Relaxed structures: F-43m CdS(110) on Immm LiC(112)

3 cells of CdS(110) on 3 of LiC(112), with [1-10] along [11-1]; the film is strained by +0.0% and −3.3% in the plane and +1.5% along its normal. The learned potential PET-MAD placed the film on the substrate, for up to three pairs of terminations. DFT then relaxed up to 6 Å on each side of the interface, with the rest of the substrate held and the rest of the film rigid, and the same atoms of each slab alone.

The interface (60 C, 33 Cd, 60 Li and 33 S atoms), relaxed in r2SCAN+rVV10:
186
Lattice="4.012 0 0 -0.1512 17.5772 0 0 0 56" pbc="T T F"
C -0.028 3.183 7.548
C 1.259 9.042 7.548
C 2.546 14.901 7.548
Li 2.092 2.285 7.691
Li 3.38 8.144 7.691
Li 0.654 14.003 7.691
Li 2.705 4.927 7.817
Li -0.02 10.786 7.817
Li 1.267 16.645 7.817
C 0.766 4.074 7.915
C 2.053 9.934 7.915
C 3.34 15.793 7.915
C 1.608 0.654 9.302
C 2.895 6.513 9.302
C 0.17 12.373 9.302
Li 0.955 5.475 9.577
Li 2.242 11.334 9.577
Li 3.529 17.193 9.577
Li 0.225 2.548 9.676
Li 1.512 8.407 9.676
Li 2.799 14.266 9.676
C 2.304 1.489 9.914
C 3.591 7.348 9.914
C 0.866 13.207 9.914
C 0.451 3.975 11.354
C 1.738 9.834 11.354
C 3.025 15.693 11.354
Li 1.841 0.016 11.63
Li 2.548 2.923 11.56
Li 3.128 5.875 11.63
Li 3.835 8.782 11.56
Li 0.403 11.734 11.63
Li 1.11 14.641 11.56
C 1.211 4.838 11.838
C 2.498 10.697 11.838
C 3.785 16.556 11.838
C 2.063 1.436 13.293
C 3.35 7.295 13.293
C 0.625 13.154 13.293
Li 0.149 0.395 13.505
Li 1.436 6.254 13.505
Li 2.723 12.113 13.505
Li 0.715 3.341 13.589
Li 2.002 9.2 13.589
Li 3.289 15.059 13.589
C 2.813 2.299 13.801
C 0.088 8.158 13.801
C 1.375 14.017 13.801
C 0.936 4.754 15.247
C 2.223 10.613 15.247
C 3.51 16.472 15.247
Li 2.314 0.8 15.543
Li 3.034 3.713 15.459
Li 3.601 6.659 15.543
Li 0.309 9.572 15.459
Li 0.876 12.518 15.543
Li 1.596 15.431 15.459
C 1.687 5.618 15.755
C 2.974 11.477 15.755
C 0.249 17.336 15.755
C 2.535 2.213 17.2
C 3.822 8.072 17.2
C 1.097 13.932 17.2
Li 0.621 1.172 17.412
Li 1.908 7.031 17.412
Li 3.195 12.89 17.412
Li 1.188 4.118 17.497
Li 2.475 9.977 17.497
Li 3.762 15.836 17.497
C 3.286 3.077 17.709
C 0.561 8.936 17.709
C 1.848 14.795 17.709
C 1.409 5.532 19.154
C 2.696 11.391 19.154
C -0.029 17.25 19.154
Li 3.507 4.49 19.366
Li 0.782 10.349 19.366
Li 2.069 16.208 19.366
Li 2.787 1.578 19.451
Li 0.062 7.436 19.451
Li 1.349 13.296 19.451
C 0.873 0.536 19.662
C 2.16 6.395 19.662
C 3.447 12.254 19.662
C 3.015 2.977 21.098
C 0.274 8.866 21.115
C 1.585 14.714 21.119
Li 1.112 1.944 21.314
Li 2.364 7.822 21.315
Li 3.677 13.674 21.336
Li 1.663 4.88 21.387
Li 2.934 10.789 21.426
Li 0.257 16.616 21.396
C 3.771 3.843 21.587
C 1.016 9.738 21.616
C 2.347 15.575 21.61
C 1.856 6.295 23.033
C 0.664 0.456 23.053
C 3.153 12.23 23.105
Li -0.034 5.255 23.225
Li 1.203 11.166 23.274
Li 2.634 16.983 23.256
Li 3.302 2.359 23.354
Li 0.451 8.211 23.35
Li 1.83 14.145 23.414
C 1.407 1.314 23.579
C 2.575 7.166 23.567
C -0.096 13.066 23.64
C 3.562 3.783 24.939
C 0.613 9.624 24.944
C 2.201 15.57 25.023
Li 2.209 5.656 25.244
Li 1.641 2.746 25.284
Li 2.699 8.599 25.263
Li 3.216 11.549 25.287
Li 0.944 17.403 25.251
Li 0.183 14.45 25.407
C 0.299 4.588 25.526
C 1.316 10.457 25.546
C 3.012 16.336 25.586
S 2.439 7.214 27.24
S 1.645 1.378 27.285
S 3.234 13.059 27.297
Cd 0.429 5.712 27.503
Cd 1.241 11.525 27.556
Cd 3.455 17.423 27.569
Cd 2.483 14.39 29.337
Cd 2.183 2.686 29.377
Cd 2.594 8.515 29.382
S 0.45 15.961 29.384
S 0.191 4.219 29.476
S 0.593 10.049 29.467
S 2.513 1.296 31.479
Cd 0.425 5.641 31.532
S 2.433 7.155 31.501
Cd 0.379 11.501 31.517
S 2.388 13.03 31.469
Cd 0.363 17.34 31.499
Cd 2.47 2.688 33.596
S 0.465 4.216 33.595
Cd 2.42 8.547 33.596
S 0.414 10.075 33.595
Cd 2.369 14.407 33.596
S 0.364 15.934 33.595
S 2.496 1.286 35.698
Cd 0.439 5.618 35.7
S 2.445 7.146 35.698
Cd 0.389 11.477 35.7
S 2.395 13.005 35.698
Cd 0.338 17.336 35.7
Cd 2.47 2.688 37.803
S 0.465 4.216 37.802
Cd 2.42 8.547 37.803
S 0.414 10.075 37.802
Cd 2.369 14.407 37.803
S 0.364 15.934 37.802
S 2.496 1.286 39.905
Cd 0.439 5.618 39.906
S 2.445 7.146 39.905
Cd 0.389 11.477 39.906
S 2.395 13.005 39.905
Cd 0.338 17.336 39.906
Cd 2.47 2.688 42.01
S 0.465 4.216 42.008
Cd 2.42 8.547 42.01
S 0.414 10.075 42.008
Cd 2.369 14.407 42.01
S 0.364 15.934 42.008
S 2.492 1.333 44.146
Cd 0.435 5.666 44.052
S 2.442 7.192 44.146
Cd 0.385 11.525 44.052
S 2.391 13.051 44.146
Cd 0.334 17.384 44.052
S 0.463 4.224 46.133
S 0.412 10.084 46.133
S 0.362 15.943 46.133
Cd 2.47 2.703 46.329
Cd 2.42 8.562 46.329
Cd 2.369 14.421 46.329
Cd 0.474 0.194 47.786
Cd 0.424 6.053 47.786
Cd 0.374 11.913 47.786
S 2.482 1.416 48.47
S 2.431 7.275 48.47
S 2.381 13.134 48.47

The strained slab of F-43m CdS(110) alone (33 Cd and 33 S atoms), relaxed in r2SCAN+rVV10:
66
Lattice="4.012 0 0 -0.1512 17.5772 0 0 0 34.56" pbc="T T F"
S 2.487 1.427 6.613
S 2.436 7.286 6.613
S 2.386 13.145 6.613
Cd 0.478 0.207 7.298
Cd 0.428 6.066 7.298
Cd 0.377 11.925 7.298
Cd 2.473 2.717 8.753
Cd 2.423 8.576 8.753
Cd 2.372 14.435 8.753
S 0.465 4.237 8.95
S 0.415 10.096 8.95
S 0.365 15.955 8.95
S 2.492 1.345 10.934
S 2.442 7.204 10.934
S 2.391 13.063 10.934
Cd 0.435 5.678 11.032
Cd 0.385 11.537 11.032
Cd 0.334 17.396 11.032
Cd 2.465 2.696 13.074
S 0.46 4.224 13.072
Cd 2.415 8.555 13.074
S 0.409 10.083 13.072
Cd 2.364 14.414 13.074
S 0.359 15.942 13.072
S 2.491 1.294 15.176
Cd 0.434 5.626 15.177
S 2.44 7.153 15.176
Cd 0.384 11.485 15.177
S 2.39 13.012 15.176
Cd 0.333 17.344 15.177
Cd 2.465 2.696 17.28
S 0.46 4.224 17.279
Cd 2.415 8.555 17.28
S 0.409 10.083 17.279
Cd 2.364 14.414 17.28
S 0.359 15.942 17.279
S 2.491 1.294 19.382
Cd 0.434 5.626 19.384
S 2.44 7.153 19.382
Cd 0.384 11.485 19.384
S 2.39 13.012 19.382
Cd 0.333 17.344 19.384
Cd 2.465 2.696 21.487
S 0.46 4.224 21.485
Cd 2.415 8.555 21.487
S 0.409 10.083 21.485
Cd 2.364 14.414 21.487
S 0.359 15.942 21.485
Cd 0.43 5.673 23.529
Cd 0.38 11.533 23.529
Cd 0.329 17.392 23.529
S 2.487 1.341 23.623
S 2.437 7.2 23.623
S 2.386 13.059 23.623
S 0.458 4.232 25.61
S 0.407 10.091 25.61
S 0.357 15.95 25.61
Cd 2.465 2.711 25.806
Cd 2.415 8.57 25.806
Cd 2.364 14.429 25.806
Cd 0.469 0.202 27.263
Cd 0.419 6.061 27.263
Cd 0.369 11.92 27.263
S 2.477 1.423 27.947
S 2.426 7.283 27.947
S 2.376 13.142 27.947
